Relaxed point defects in Cd2SnGeN4 (Pmn21)

Each is one defect in a periodic cell, named by the atoms that it adds and removes. Nearby atoms may have rearranged, and its site needn't be the most stable one. Unless it was free, the lattice is the bulk crystal's, which may come from another functional.

Ge in place of one Cd atom (Cd15Ge9N32Sn8, charge +2), relaxed in r2SCAN:
64
Lattice="6.6041 6.1812 -5.6016 6.6041 -6.1812 -5.6016 -6.6041 6.1812 -5.6016" pbc="T T T"
N 6.604 5.446 -14.779
Cd 4.975 4.071 -14.035
Cd 8.229 4.059 -13.999
N 3.25 6.778 -11.973
N 3.134 0.902 -11.869
N 4.918 4.253 -11.768
N 1.726 10.477 -11.792
N 1.753 3.899 -11.683
N 8.337 4.284 -11.739
Ge 1.658 1.98 -11.244
Cd 5.02 2.109 -11.214
Cd 8.271 2.084 -11.245
Ge 3.334 5.077 -11.202
Sn 6.618 5.342 -11.218
Cd 1.665 8.266 -11.246
N 9.907 -0.946 -9.376
N 3.298 5.205 -9.362
N 3.272 -0.921 -9.35
N 1.549 1.879 -9.291
N 6.603 -0.751 -9.178
N 0.017 5.42 -9.183
N 6.612 5.515 -9.139
N -1.593 1.917 -8.97
N 5.067 1.905 -8.958
N 8.166 1.901 -8.968
N -1.548 8.083 -8.969
N 1.57 8.079 -8.98
Sn 3.323 0.897 -8.459
Ge -0.04 0.979 -8.487
Cd 8.244 4.078 -8.466
Sn 3.304 7.042 -8.452
Cd 4.945 -2.099 -8.434
Cd 8.241 -2.089 -8.433
Sn 9.89 0.861 -8.425
Ge 6.621 0.956 -8.42
Cd 1.636 4.04 -8.436
Cd -1.663 4.093 -8.438
Cd 5.002 4.078 -8.436
Ge 0.014 7.143 -8.442
N 6.647 0.822 -6.559
N 0.015 0.972 -6.626
N -0.011 7.073 -6.579
N 6.771 -5.092 -6.453
N 3.294 0.754 -6.411
N 3.329 6.884 -6.397
N 4.829 -1.918 -6.171
N -1.801 4.326 -6.18
N 1.743 4.258 -6.199
N 4.892 4.281 -6.179
Cd -1.705 2.09 -5.659
Cd 4.869 -4.068 -5.622
Ge 3.29 -0.957 -5.622
Sn 6.598 -0.99 -5.616
Cd 1.675 2.112 -5.631
Cd 4.983 2.074 -5.649
Ge -3.353 5.216 -5.59
Ge 3.306 5.179 -5.635
Sn -0.003 5.267 -5.63
Sn 6.604 5.296 -5.615
N 3.296 -0.868 -3.75
N -1.554 1.912 -3.356
N 1.575 1.949 -3.375
Sn 3.301 0.946 -2.823
Ge 0.031 1.053 -2.819

Sn in place of one N atom (Cd16Ge8N31Sn9, charge +1), loosely relaxed in r2SCAN:
64
Lattice="6.6041 6.1812 -5.6016 6.6041 -6.1812 -5.6016 -6.6041 6.1812 -5.6016" pbc="T T T"
N 6.608 5.424 -14.778
Cd 4.929 4.225 -13.946
Cd 8.256 4.156 -13.946
N 6.599 1.115 -12.019
N 1.814 4.224 -11.96
N 3.233 6.921 -11.971
N 1.742 10.465 -11.783
N 4.863 4.345 -11.697
N 8.383 4.337 -11.676
Cd 1.646 2.125 -11.224
Cd 4.842 2.185 -11.195
Cd 8.352 2.173 -11.192
Ge 3.25 5.204 -11.239
Sn 6.625 5.31 -11.187
Cd 1.607 8.298 -11.201
N 9.865 -0.957 -9.389
N 3.133 5.269 -9.362
N 3.235 -0.845 -9.326
N 6.605 -0.63 -9.191
Sn -0.568 5.202 -9.161
N 6.659 5.431 -9.129
N -1.644 1.725 -9.04
N 1.544 1.854 -8.986
N 4.99 2.003 -8.979
N 8.183 2.001 -8.974
N 1.551 8.199 -8.922
N -1.633 8.301 -8.897
Cd 4.924 -2.123 -8.681
Cd 8.204 -2.165 -8.608
Ge 6.579 1.115 -8.505
Sn 9.791 0.81 -8.433
Ge -0.018 0.939 -8.442
Sn 3.313 0.934 -8.386
Cd 4.929 4.159 -8.442
Cd 8.361 4.161 -8.446
Sn -3.29 7.142 -8.408
Sn 3.233 7.08 -8.387
Cd 1.697 3.926 -8.33
Ge -0.054 7.458 -8.271
Cd -1.943 3.459 -7.838
N 6.592 1.008 -6.67
N -0.01 0.924 -6.576
N 4.793 -1.95 -6.447
N -3.305 6.916 -6.376
N 3.289 6.91 -6.359
N 3.328 0.78 -6.334
N 4.846 4.279 -6.188
Sn 6.621 -0.938 -6.074
N 1.71 4.297 -6.129
N -1.776 4.252 -5.856
Cd 4.933 -4.026 -5.658
Ge 3.391 -0.962 -5.688
Cd 1.643 2.106 -5.644
Cd 4.98 2.126 -5.582
Ge -3.362 5.246 -5.56
Ge 3.298 5.202 -5.63
Sn 6.585 5.276 -5.622
Sn -0.012 5.386 -5.647
Cd -1.678 1.924 -5.494
N 3.726 -0.871 -3.78
N 1.535 1.843 -3.397
N -1.585 1.835 -3.314
Ge -0.007 0.959 -2.768
N -0.003 0.923 -0.921

Sn in place of one N atom (Cd16Ge8N31Sn9, charge +3), loosely relaxed in r2SCAN:
64
Lattice="6.6041 6.1812 -5.6016 6.6041 -6.1812 -5.6016 -6.6041 6.1812 -5.6016" pbc="T T T"
N 6.57 5.276 -14.929
Cd 4.914 4.021 -14.008
Cd 8.215 4.014 -13.971
N 3.4 6.891 -11.972
N 4.812 4.199 -11.756
N 1.788 10.36 -11.831
N 8.328 4.166 -11.722
N 1.704 4.301 -11.634
Cd 1.684 2.122 -11.446
Cd 8.232 2.033 -11.195
Cd 4.949 2.06 -11.194
Ge 3.315 5.189 -11.179
Sn 6.564 5.186 -11.229
Sn -0.057 5.319 -11.151
Cd 1.671 8.219 -11.242
N 9.899 -0.952 -9.387
N 3.24 -1.005 -9.342
N 3.313 5.274 -9.339
N 6.562 -0.721 -9.192
N 6.614 5.445 -9.157
Ge -0.131 0.859 -9.081
N -0.029 5.437 -9.121
N -1.615 1.891 -9.021
N -1.589 8.052 -8.988
N 1.546 8.069 -8.994
N 5.011 1.894 -8.933
N 8.146 1.868 -8.943
N 1.439 1.804 -8.734
Sn 3.337 0.805 -8.467
Cd 8.247 4.032 -8.483
Cd 1.644 4.11 -8.456
Cd 4.948 4.067 -8.461
Cd 4.966 -2.111 -8.436
Sn 9.87 0.853 -8.422
Ge 6.58 0.975 -8.412
Cd -1.644 4.056 -8.404
Sn 3.295 7.095 -8.432
Ge -0.004 7.162 -8.415
Sn -3.244 6.978 -8.313
Cd 8.148 -1.897 -8.211
Sn 0.851 1.435 -6.569
N -0.024 7.096 -6.565
N 6.56 0.916 -6.548
N 2.991 0.741 -6.377
N 3.333 7.01 -6.388
N -3.3 6.86 -6.268
N 4.818 -1.808 -6.195
N 4.813 4.222 -6.214
N -1.747 4.265 -6.169
N 1.821 4.422 -6.232
Cd 4.904 -3.959 -5.763
Sn 6.621 5.108 -5.789
Cd 4.901 2.046 -5.659
Ge 3.373 5.328 -5.668
Ge 3.218 -1.017 -5.592
Ge -3.318 5.131 -5.599
Sn -0.002 5.28 -5.646
Cd -1.73 2.158 -5.542
Cd 2.254 2.835 -4.834
N 3.299 -0.944 -3.748
N -1.531 1.904 -3.335
N 1.622 1.933 -3.014
Ge 0 0.958 -2.777
N -0.04 0.854 -0.887

Sn in place of one N atom (Cd16Ge8N31Sn9, charge +5), loosely relaxed in r2SCAN:
64
Lattice="6.6041 6.1812 -5.6016 6.6041 -6.1812 -5.6016 -6.6041 6.1812 -5.6016" pbc="T T T"
N 6.62 5.457 -14.787
Cd 5.007 4.155 -14.001
Cd 8.242 4.167 -13.979
N 6.609 0.963 -11.966
N 3.238 6.896 -11.976
N 1.878 4.152 -11.942
N 4.889 4.294 -11.759
N 8.398 4.282 -11.716
N 1.789 10.45 -11.741
Ge 3.303 5.186 -11.25
Cd 1.622 2.092 -11.162
Cd 8.381 2.14 -11.17
Cd 4.86 2.172 -11.173
Sn 6.625 5.28 -11.202
Cd 1.657 8.289 -11.174
Sn -0.898 5.334 -9.678
N 9.941 -0.917 -9.405
N 3.165 5.265 -9.384
N 3.288 -0.849 -9.276
N 6.647 5.428 -9.151
N -1.606 1.839 -8.996
N 4.984 2.02 -8.958
N 8.185 1.992 -8.962
N 6.631 -0.657 -8.948
N 1.524 1.928 -8.93
N -1.563 8.042 -8.916
N 1.571 8.143 -8.898
Cd 8.559 -2.349 -8.664
Cd 4.851 -2.21 -8.707
Sn 9.841 0.84 -8.423
Ge -0.015 0.959 -8.413
Sn 3.292 0.965 -8.379
Ge 6.567 1.233 -8.446
Cd 1.681 4.029 -8.369
Cd 8.265 4.131 -8.386
Cd 4.929 4.178 -8.436
Sn 3.28 7.046 -8.382
Sn -3.341 7.067 -8.299
Ge 0.036 7.539 -8.124
Cd -1.938 3.566 -7.832
Sn 6.818 -0.992 -6.793
N -0.009 0.898 -6.56
N 6.603 1.004 -6.57
N 3.317 6.923 -6.356
N 3.341 0.766 -6.335
N -3.297 6.921 -6.286
N 4.879 4.272 -6.183
N 1.735 4.297 -6.136
N 5.05 -1.792 -5.932
N -1.715 4.272 -5.858
Ge 3.295 -0.934 -5.66
Cd 1.636 2.09 -5.683
Cd 4.981 -4.082 -5.639
Cd 4.94 2.156 -5.603
Ge 3.345 5.21 -5.648
Sn 6.619 5.275 -5.625
Cd -1.672 1.913 -5.513
Ge -3.332 5.241 -5.52
Sn 0.057 5.299 -5.477
N 3.603 -0.903 -3.732
N 1.566 1.769 -3.436
N -1.566 1.847 -3.302
Ge 0.007 0.943 -2.777
N 0.024 0.912 -0.939

Sn in place of one N atom (Cd16Ge8N31Sn9, charge -1), loosely relaxed in r2SCAN:
64
Lattice="6.6041 6.1812 -5.6016 6.6041 -6.1812 -5.6016 -6.6041 6.1812 -5.6016" pbc="T T T"
N 6.491 5.363 -14.746
Cd 4.869 4.06 -13.955
Cd 8.236 4.166 -14.023
N 1.748 4.434 -11.953
N 3.288 6.964 -11.911
Cd 1.7 2.137 -11.835
N 8.346 4.236 -11.768
N 4.804 4.241 -11.709
N 1.715 10.448 -11.715
Cd 4.837 2.071 -11.175
Cd 8.26 2.089 -11.202
Ge 3.271 5.24 -11.21
Sn 6.58 5.196 -11.197
Cd 1.639 8.291 -11.158
N 3.363 -0.967 -9.357
N 3.315 5.399 -9.355
N 9.898 -0.893 -9.321
Sn 1.51 2.329 -9.271
N 6.582 5.373 -9.165
N -0.091 5.597 -9.187
N 6.571 -0.689 -9.129
N 8.14 1.936 -8.955
N -1.602 8.143 -8.976
N -1.754 1.868 -8.901
N 5.136 1.925 -8.943
N 1.552 8.17 -8.91
Cd 8.208 -2.117 -8.595
Cd 5.004 -2.12 -8.381
Sn 3.455 0.843 -8.36
Ge -0.225 0.886 -8.359
Ge 6.631 1.014 -8.376
Cd -1.565 4.038 -8.419
Cd 4.862 4.073 -8.425
Cd 8.222 4.068 -8.361
Sn 3.331 7.195 -8.403
Ge -0.036 7.274 -8.403
Sn 9.782 0.878 -8.345
Cd 1.614 4.6 -8.159
N -0.073 0.825 -6.498
N 6.594 0.951 -6.522
N -3.233 6.817 -6.496
N -0.029 7.147 -6.542
N 3.297 6.934 -6.356
N 3.357 0.654 -6.29
N -1.74 4.264 -6.166
N 4.818 4.285 -6.162
N 4.899 -1.959 -6.135
N 1.699 4.324 -5.974
Cd 1.65 2.069 -5.737
Ge 3.318 -1.067 -5.599
Sn 6.622 -0.883 -5.618
Cd -1.662 2.12 -5.63
Cd 4.932 2.136 -5.624
Ge -3.307 5.178 -5.619
Ge 3.302 5.239 -5.564
Sn -0.074 5.347 -5.567
Sn 6.57 5.283 -5.599
Cd 4.99 -4.115 -5.543
N 3.302 -1.046 -3.751
N 1.567 1.839 -3.378
N -1.518 1.941 -3.394
Sn 3.35 0.801 -2.931
Ge -0.031 0.912 -2.882
N -0.09 0.846 -1.039

Sn in place of one N atom (Cd16Ge8N31Sn9, charge +2, atomic moments summing to 0.7 μB), loosely relaxed in r2SCAN:
64
Lattice="6.6041 6.1812 -5.6016 6.6041 -6.1812 -5.6016 -6.6041 6.1812 -5.6016" pbc="T T T"
N 6.605 5.441 -14.783
Cd 4.939 4.208 -13.966
Cd 8.251 4.158 -13.957
N 1.83 4.206 -11.957
N 3.24 6.923 -11.973
N 6.602 1.126 -11.949
N 1.748 10.461 -11.78
N 4.864 4.339 -11.72
N 8.377 4.334 -11.684
Cd 1.64 2.112 -11.221
Cd 4.825 2.198 -11.167
Cd 8.379 2.184 -11.169
Ge 3.262 5.206 -11.247
Sn 6.619 5.311 -11.2
Cd 1.61 8.291 -11.194
N 9.874 -0.955 -9.4
N 3.149 5.275 -9.372
N 3.239 -0.844 -9.335
Sn -0.629 5.265 -9.19
N 6.608 -0.653 -9.149
N 6.65 5.437 -9.144
N -1.637 1.765 -9.036
N 1.539 1.88 -8.979
N 4.995 1.996 -8.955
N 8.182 1.99 -8.954
N 1.543 8.179 -8.91
N -1.61 8.253 -8.896
Cd 4.908 -2.134 -8.68
Cd 8.238 -2.182 -8.607
Ge 6.579 1.105 -8.481
Sn 9.8 0.805 -8.431
Sn 3.309 0.935 -8.382
Ge -0.019 0.954 -8.438
Cd 4.936 4.159 -8.444
Cd 8.306 4.152 -8.439
Sn -3.302 7.137 -8.397
Sn 3.245 7.081 -8.39
Cd 1.739 3.947 -8.342
Ge -0.035 7.487 -8.177
Cd -2.026 3.483 -7.86
N -0.011 0.929 -6.578
N 6.597 0.978 -6.639
N 4.781 -1.968 -6.445
N -3.304 6.925 -6.37
N 3.287 6.91 -6.364
N 3.329 0.774 -6.332
N 4.847 4.273 -6.19
Sn 6.626 -0.995 -6.14
N 1.701 4.306 -6.149
N -1.761 4.281 -5.907
Cd 4.935 -4.045 -5.665
Ge 3.38 -0.969 -5.697
Cd 1.644 2.109 -5.654
Cd 4.979 2.125 -5.589
Ge 3.302 5.202 -5.641
Ge -3.363 5.256 -5.567
Sn 6.585 5.277 -5.626
Sn 0.001 5.392 -5.604
Cd -1.672 1.945 -5.51
N 3.721 -0.877 -3.78
N 1.539 1.837 -3.412
N -1.582 1.84 -3.331
Ge -0.007 0.962 -2.781
N -0.002 0.919 -0.935

Sn in place of one N atom (Cd16Ge8N31Sn9, charge +4, atomic moments summing to 0.7 μB), loosely relaxed in r2SCAN:
64
Lattice="6.6041 6.1812 -5.6016 6.6041 -6.1812 -5.6016 -6.6041 6.1812 -5.6016" pbc="T T T"
N 6.629 5.449 -14.787
Cd 5.001 4.202 -13.965
Cd 8.241 4.152 -13.964
N 3.224 6.901 -11.989
N 1.843 4.19 -11.92
N 1.791 10.46 -11.75
N 4.889 4.318 -11.723
N 8.43 4.307 -11.7
Cd 1.633 2.104 -11.171
Cd 8.326 2.138 -11.248
Cd 4.89 2.164 -11.239
Ge 3.293 5.196 -11.236
Sn 6.646 5.282 -11.187
Cd 1.662 8.308 -11.168
Sn -0.815 5.097 -9.569
N 9.922 -0.927 -9.401
N 3.151 5.265 -9.37
N 3.283 -0.851 -9.267
N 6.655 5.419 -9.135
N 6.636 -0.637 -8.951
N -1.62 1.798 -8.998
N 4.978 2.028 -9.014
N 8.186 2.013 -9.025
N 1.537 1.906 -8.937
N -1.62 8.203 -8.872
N 1.557 8.157 -8.908
Cd 4.87 -2.207 -8.725
Cd 8.522 -2.34 -8.637
Ge 6.57 1.267 -8.488
Sn 9.811 0.839 -8.444
Ge -0.008 0.948 -8.419
Sn 3.308 0.967 -8.381
Cd 1.643 4.014 -8.363
Cd 8.326 4.145 -8.405
Cd 4.921 4.173 -8.438
Sn 3.249 7.053 -8.378
Sn -3.306 7.093 -8.326
Ge -0.027 7.421 -8.294
Cd -1.9 3.478 -7.742
Sn 6.796 -0.905 -6.754
N -0.003 0.9 -6.559
N 6.604 1.092 -6.625
N -0.009 7.111 -6.475
N 3.308 6.918 -6.351
N 3.361 0.779 -6.335
N -3.3 6.92 -6.302
N 4.875 4.271 -6.188
N 1.734 4.288 -6.129
N 5.072 -1.795 -5.926
N -1.723 4.256 -5.797
Cd 1.648 2.089 -5.674
Cd 4.967 -4.086 -5.642
Ge 3.342 -0.912 -5.63
Ge 3.34 5.202 -5.645
Sn 6.616 5.267 -5.625
Cd -1.675 1.86 -5.473
Cd 4.957 2.148 -5.547
Ge -3.335 5.25 -5.515
Sn 0.055 5.313 -5.494
N 3.631 -0.895 -3.717
N 1.561 1.772 -3.425
N -1.572 1.837 -3.276
Ge 0.012 0.935 -2.763
N 0.024 0.913 -0.924

Sn in place of one Cd atom (Cd15Ge8N32Sn9, charge +2), relaxed in r2SCAN:
64
Lattice="6.6041 6.1812 -5.6016 6.6041 -6.1812 -5.6016 -6.6041 6.1812 -5.6016" pbc="T T T"
N 6.608 5.459 -14.761
Cd 4.97 4.084 -14.016
Cd 8.236 4.073 -13.995
N 3.272 6.843 -11.964
N 3.235 0.821 -11.91
N 4.895 4.267 -11.753
N 1.731 10.477 -11.769
N 1.748 4.086 -11.713
N 8.343 4.278 -11.737
Sn 1.666 2.03 -11.245
Cd 5.038 2.119 -11.201
Cd 8.271 2.093 -11.228
Ge 3.336 5.152 -11.193
Sn 6.62 5.322 -11.212
Cd 1.669 8.283 -11.227
N 9.918 -0.921 -9.359
N 3.281 -0.91 -9.339
N 3.298 5.238 -9.349
N 6.594 -0.725 -9.166
N 0.013 5.444 -9.166
N 1.562 1.904 -9.133
N 6.612 5.497 -9.145
N -1.574 1.924 -8.957
N 8.168 1.916 -8.959
N -1.541 8.1 -8.959
N 1.57 8.096 -8.967
N 5.058 1.919 -8.946
Cd 8.24 -2.063 -8.456
Cd 4.955 -2.094 -8.422
Sn 3.336 0.892 -8.407
Sn 9.897 0.888 -8.415
Ge -0.032 0.983 -8.436
Ge 6.619 0.982 -8.411
Cd -1.645 4.092 -8.419
Cd 1.639 4.089 -8.39
Cd 4.987 4.089 -8.427
Cd 8.244 4.085 -8.436
Sn 3.302 7.068 -8.432
Ge 0.018 7.163 -8.425
N 6.635 0.876 -6.551
N 0.019 0.96 -6.581
N 0.002 7.083 -6.566
N 6.673 -5.176 -6.487
N 3.296 0.748 -6.364
N 3.312 6.891 -6.382
N 4.847 -1.912 -6.16
N -1.777 4.304 -6.162
N 1.74 4.259 -6.155
N 4.871 4.276 -6.169
Cd 4.851 -4.065 -5.607
Ge 3.295 -0.972 -5.608
Sn 6.585 -0.921 -5.603
Cd -1.688 2.099 -5.636
Cd 1.671 2.111 -5.592
Cd 4.972 2.094 -5.63
Ge -3.327 5.196 -5.583
Ge 3.302 5.191 -5.615
Sn -0.005 5.281 -5.615
Sn 6.588 5.266 -5.596
N 3.303 -0.893 -3.743
N -1.556 1.919 -3.351
N 1.577 1.944 -3.307
Sn 3.327 0.923 -2.836
Ge 0.01 1.025 -2.821
